Relaxed structures: Fm-3m Na2S(110) on I-42d CuGaSe2(110)

3 cells of Na2S(110) on 2 of CuGaSe2(110), with [1-1-2] along [1-10]; the film is strained by −0.2% and −1.6% in the plane and +0.7% along its normal. The learned potential PET-MAD placed the film on the substrate, for up to three pairs of terminations. DFT then relaxed up to 6 Å on each side of the interface, with the rest of the substrate held and the rest of the film rigid, and the same atoms of each slab alone.

The interface (24 Cu, 24 Ga, 48 Na, 24 S and 48 Se atoms), relaxed in r2SCAN+rVV10:
168
Lattice="4.6083 6.4309 0 -8.9742 6.4309 0 0 0 53.76" pbc="T T F"
Se -3.401 2.473 6.604
Se -5.584 8.904 6.604
Se -7.938 5.701 6.946
Se -1.146 5.7 6.946
Cu -1.494 3.41 7.55
Ga -5.898 6.819 7.524
Ga 0.893 6.819 7.524
Cu -3.676 9.841 7.55
Cu -6.474 9.459 8.746
Cu 0.317 9.459 8.746
Ga -2.25 6.434 8.944
Ga 4.541 6.435 8.944
Se 0.098 2.423 8.959
Se -4.485 5.522 8.954
Se 2.306 5.522 8.954
Se -2.085 8.853 8.959
Ga -1.067 3.226 10.914
Se -7.863 5.647 10.934
Se -1.071 5.647 10.934
Cu -5.586 6.423 10.899
Cu 1.205 6.423 10.899
Se -5.537 8.832 10.89
Se 1.254 8.832 10.89
Ga -3.25 9.657 10.914
Cu 0 0 12.893
Se 0.021 2.399 12.908
Ga -4.487 3.215 12.893
Ga 2.304 3.215 12.893
Se -4.448 5.639 12.877
Se 2.343 5.639 12.877
Cu -2.183 6.431 12.893
Se -2.161 8.83 12.908
Se -3.356 2.424 14.886
Cu -1.091 3.215 14.871
Se -1.07 5.615 14.855
Ga -5.579 6.431 14.871
Ga 1.213 6.431 14.871
Se -5.539 8.855 14.886
Cu -3.274 9.646 14.871
Se -3.253 12.045 14.855
Ga 0 0 16.849
Se 0.039 2.424 16.833
Cu -4.487 3.215 16.849
Cu 2.304 3.215 16.849
Ga -2.183 6.431 16.849
Se -2.144 8.855 16.833
Se -4.466 5.615 16.864
Se 2.326 5.615 16.864
Ga -1.091 3.215 18.826
Se -7.843 5.639 18.842
Se -1.052 5.639 18.842
Cu -5.579 6.431 18.826
Cu 1.213 6.431 18.826
Se -5.557 8.83 18.811
Se 1.234 8.83 18.811
Ga -3.274 9.646 18.826
Cu 0 0 20.804
Se 0.021 2.399 20.82
Ga -4.487 3.215 20.804
Ga 2.304 3.215 20.804
Se -4.448 5.639 20.789
Se 2.343 5.639 20.789
Cu -2.183 6.431 20.804
Se -2.161 8.83 20.82
Se -3.356 2.424 22.797
Cu -1.091 3.215 22.782
Se -1.07 5.615 22.767
Ga -5.579 6.431 22.782
Ga 1.213 6.431 22.782
Se -5.539 8.855 22.797
Cu -3.274 9.646 22.782
Se -3.253 12.045 22.767
Se -2.036 8.84 24.633
Ga -0.012 0.036 24.735
Se -0.027 2.446 24.731
Cu 2.222 3.249 24.717
Se -4.411 5.594 24.782
Se 2.307 5.645 24.814
Ga -2.141 6.426 24.765
Cu -4.376 3.182 24.891
Ga -3.355 9.677 26.441
Se -7.713 5.644 26.631
Se -5.574 8.809 26.619
Ga -1.097 3.214 26.782
Se -1.014 5.648 26.788
Cu -5.341 6.405 26.843
Cu 1.325 6.447 26.885
Se 1.194 8.847 26.982
Cu -2.887 6.43 27.979
Cu 4.342 6.591 28.134
Se -2.468 8.781 28.441
Se 0.246 2.426 28.605
Ga -6.391 9.674 28.73
Se 2.377 5.633 28.881
Ga -0.269 9.634 28.882
Se -4.782 5.606 29.052
Na -3.081 10.684 30.672
S -5.606 9.092 30.843
Na -3.276 7.492 30.914
Na 0.945 4.338 31.134
Na 1.718 7.421 31.078
Na -7.981 7.542 31.091
S -0.516 8.993 31.105
Na -2.984 4.343 31.152
S -1.039 2.721 31.71
S -7.716 5.757 33.25
Na -5.398 4.284 33.344
Na -5.543 7.487 33.347
Na -5.432 10.684 33.278
S -3.217 6.049 33.365
Na -0.846 7.501 33.398
S 1.341 5.867 33.459
Na -0.996 0.981 33.617
Na -0.977 4.395 33.658
S -0.976 2.678 35.732
Na -3.225 4.293 35.732
Na 1.302 4.293 35.732
Na -7.699 7.492 35.731
Na -3.172 7.492 35.731
Na 1.356 7.492 35.731
S -5.423 9.109 35.732
S -0.895 9.109 35.732
Na -3.144 10.724 35.732
Na -1.002 1.078 38.036
Na -5.476 4.277 38.035
Na -0.948 4.277 38.035
S -7.727 5.894 38.036
S -3.199 5.894 38.036
S 1.328 5.894 38.036
Na -5.448 7.509 38.036
Na -0.921 7.509 38.036
Na -5.395 10.707 38.035
S -0.976 2.678 40.341
Na -3.225 4.293 40.341
Na 1.302 4.293 40.341
Na -7.699 7.492 40.34
Na -3.172 7.492 40.34
Na 1.356 7.492 40.34
S -5.423 9.109 40.341
S -0.895 9.109 40.341
Na -3.144 10.724 40.341
Na -1.002 1.078 42.645
Na -5.476 4.277 42.644
Na -0.948 4.277 42.644
S -7.727 5.894 42.645
S -3.199 5.894 42.645
S 1.328 5.894 42.645
Na -5.448 7.509 42.645
Na -0.921 7.509 42.645
Na -5.395 10.707 42.644
Na -3.226 4.301 44.923
Na 1.301 4.301 44.923
Na -7.704 7.483 44.925
Na -3.177 7.483 44.925
Na 1.351 7.483 44.925
Na -3.145 10.732 44.923
S -0.978 2.678 45.002
S -5.424 9.109 45.002
S -0.897 9.109 45.002
Na -1.014 0.949 47.194
Na -5.471 4.402 47.197
Na -0.943 4.402 47.197
S -7.73 5.893 47.171
S -3.203 5.893 47.171
S 1.325 5.893 47.171
Na -5.461 7.38 47.194
Na -0.934 7.38 47.194
Na -5.39 10.833 47.197

The strained slab of Fm-3m Na2S(110) alone (48 Na and 24 S atoms), relaxed in r2SCAN+rVV10:
72
Lattice="4.6083 6.4309 0 -8.9742 6.4309 0 0 0 30.24" pbc="T T F"
S -0.978 2.678 7.14
Na -3.237 4.165 7.116
Na 1.29 4.165 7.116
Na -7.696 7.618 7.111
Na -3.168 7.618 7.111
Na 1.359 7.618 7.111
S -5.425 9.109 7.14
S -0.897 9.109 7.14
Na -3.156 10.596 7.116
S -7.733 5.895 9.309
S -3.206 5.895 9.309
S 1.322 5.895 9.309
Na -1.007 1.087 9.385
Na -5.484 4.27 9.384
Na -0.957 4.27 9.384
Na -5.454 7.518 9.385
Na -0.926 7.518 9.385
Na -5.404 10.701 9.384
S -0.984 2.679 11.664
Na -3.233 4.294 11.664
Na 1.294 4.294 11.664
Na -7.708 7.493 11.663
Na -3.18 7.493 11.663
Na 1.347 7.493 11.663
S -5.431 9.11 11.664
S -0.903 9.11 11.664
Na -3.153 10.725 11.664
Na -1.01 1.078 13.969
Na -5.484 4.277 13.968
Na -0.957 4.277 13.968
S -7.735 5.894 13.969
S -3.208 5.894 13.969
S 1.32 5.894 13.969
Na -5.457 7.509 13.969
Na -0.929 7.509 13.969
Na -5.403 10.708 13.968
S -0.984 2.679 16.273
Na -3.233 4.294 16.273
Na 1.294 4.294 16.273
Na -7.708 7.493 16.272
Na -3.18 7.493 16.272
Na 1.347 7.493 16.272
S -5.431 9.11 16.273
S -0.903 9.11 16.273
Na -3.153 10.725 16.273
Na -1.01 1.078 18.578
Na -5.484 4.277 18.577
Na -0.957 4.277 18.577
S -7.735 5.894 18.578
S -3.208 5.894 18.578
S 1.32 5.894 18.578
Na -5.457 7.509 18.578
Na -0.929 7.509 18.578
Na -5.403 10.708 18.577
S -0.986 2.679 20.934
Na -3.234 4.302 20.856
Na 1.293 4.302 20.856
Na -7.712 7.483 20.857
Na -3.185 7.483 20.857
Na 1.343 7.483 20.857
S -5.433 9.11 20.934
S -0.905 9.11 20.934
Na -3.154 10.732 20.856
Na -1.023 0.949 23.127
Na -5.479 4.403 23.129
Na -0.951 4.403 23.129
S -7.738 5.894 23.104
S -3.211 5.894 23.104
S 1.317 5.894 23.104
Na -5.469 7.38 23.127
Na -0.942 7.38 23.127
Na -5.398 10.834 23.129
